Relaxed structures: Pnma PtSi(011) on Fm-3m Al(100)

2 cells of PtSi(011) on 10 of Al(100), with [100] along [011]; the film is strained by +1.3% and +0.3% in the plane and −0.6% along its normal. The learned potential PET-MAD placed the film on the substrate, for up to three pairs of terminations. DFT then relaxed up to 6 Å on each side of the interface, with the rest of the substrate held and the rest of the film rigid, and the same atoms of each slab alone.

The strained slab of Pnma PtSi(011) alone (32 Pt and 32 Si atoms), relaxed in r2SCAN+rVV10:
64
Lattice="5.6254 0 0 0 14.0635 0 0 0 24" pbc="T T F"
Si 1.819 1.65 6.48
Si 1.03 5.166 6.48
Si 1.819 8.681 6.48
Si 1.03 12.198 6.48
Pt 0.04 0.219 7.428
Pt 2.808 3.735 7.429
Pt 0.04 7.251 7.428
Pt 2.808 10.767 7.429
Pt 0.062 3.082 7.614
Pt 2.786 6.598 7.617
Pt 0.062 10.114 7.614
Pt 2.786 13.63 7.617
Si 3.841 1.652 8.274
Si 4.634 5.168 8.272
Si 3.841 8.684 8.274
Si 4.634 12.2 8.272
Si 1.762 3.354 9.498
Si 1.087 6.869 9.497
Si 1.762 10.385 9.498
Si 1.087 13.9 9.497
Pt 0.04 1.893 10.375
Pt 2.808 5.41 10.38
Pt 0.04 8.925 10.375
Pt 2.808 12.442 10.38
Pt 2.875 1.31 10.578
Pt 5.598 4.824 10.571
Pt 2.875 8.342 10.578
Pt 5.598 11.856 10.571
Si 3.843 3.386 11.439
Si 4.632 6.901 11.434
Si 3.843 10.418 11.439
Si 4.632 13.933 11.434
Si 1.016 1.648 12.534
Si 1.836 5.165 12.539
Si 1.016 8.68 12.534
Si 1.836 12.196 12.539
Pt 2.801 0.221 13.408
Pt 0.046 3.73 13.398
Pt 2.801 7.252 13.408
Pt 0.046 10.762 13.398
Pt 2.838 3.143 13.644
Pt 0.011 6.653 13.635
Pt 2.838 10.174 13.644
Pt 0.011 13.684 13.635
Si 4.605 1.696 14.495
Si 3.871 5.215 14.499
Si 4.605 8.728 14.495
Si 3.871 12.246 14.499
Si 1.047 3.421 15.675
Si 1.801 6.937 15.677
Si 1.047 10.453 15.675
Si 1.801 13.968 15.677
Pt 2.868 1.979 16.396
Pt 5.6 5.494 16.386
Pt 2.868 9.01 16.396
Pt 5.6 12.526 16.386
Pt 0.011 1.358 16.609
Pt 2.835 4.874 16.612
Pt 0.011 8.39 16.609
Pt 2.835 11.906 16.612
Si 4.663 3.449 17.404
Si 3.813 6.965 17.404
Si 4.663 10.481 17.404
Si 3.813 13.997 17.404
